Relaxed point defects in ZnBeTe2 (Pna21)

Each is one defect in a periodic cell, named by the atoms that it adds and removes. Nearby atoms may have rearranged, and its site needn't be the most stable one. Unless it was free, the lattice is the bulk crystal's, which may come from another functional.

One interstitial H atom (Be12HTe24Zn12, atomic moments summing to 0.6 μB), loosely relaxed in r2SCAN:
49
Lattice="-7.1615 0 6.8389 0 -8.3062 6.8389 7.1615 8.3062 6.8389" pbc="T T T"
Te 0.532 0.849 2.464
Be -0.568 -1.085 3.421
Te -0.511 -0.913 5.876
Te 3.071 5.112 5.881
Te -0.644 -5.265 6.13
Te -4.257 1.146 6.1
Te 2.904 1.156 6.113
Te -0.694 2.994 6.164
Zn 0.666 -3.069 6.767
Zn -2.947 -1.021 6.871
Be 0.572 1.052 6.897
Be 4.158 3.137 6.855
Te -3.1 -5.1 9.312
Te 0.905 -2.57 9.329
Te -3.125 3.24 9.345
Te 4.111 3.238 9.322
Te 0.522 1.072 9.352
Te -6.472 -3.032 9.523
Te -2.883 -1.114 9.507
Te 4.34 -1.064 9.516
Te 0.677 5.322 9.489
Te 4.255 7.17 9.514
H 0.136 -4.212 10.051
Zn -4.212 -7.276 10.292
Be -4.115 -3.106 10.269
Be 3.101 -3.016 10.273
Be -0.564 -0.906 10.28
Zn -4.207 1.03 10.316
Zn 2.984 1.065 10.309
Zn 6.562 3.121 10.319
Zn -0.654 3.21 10.301
Be 3.013 5.195 10.27
Zn -0.77 -5.501 10.398
Te -4.027 -3.199 12.714
Te -0.494 -0.92 12.73
Te 3.089 5.104 12.733
Te -0.505 7.373 12.739
Te 2.927 1.15 12.94
Te -0.659 3.052 12.937
Be -6.587 -7.266 13.7
Be -3.027 -5.194 13.735
Zn 0.613 -3.117 13.677
Zn -2.935 -1.003 13.716
Zn 4.206 -1.029 13.722
Be 0.584 1.069 13.689
Be 4.16 3.124 13.695
Zn 0.641 5.213 13.722
Te 0.52 0.963 16.148
Be -0.515 -1.013 17.116
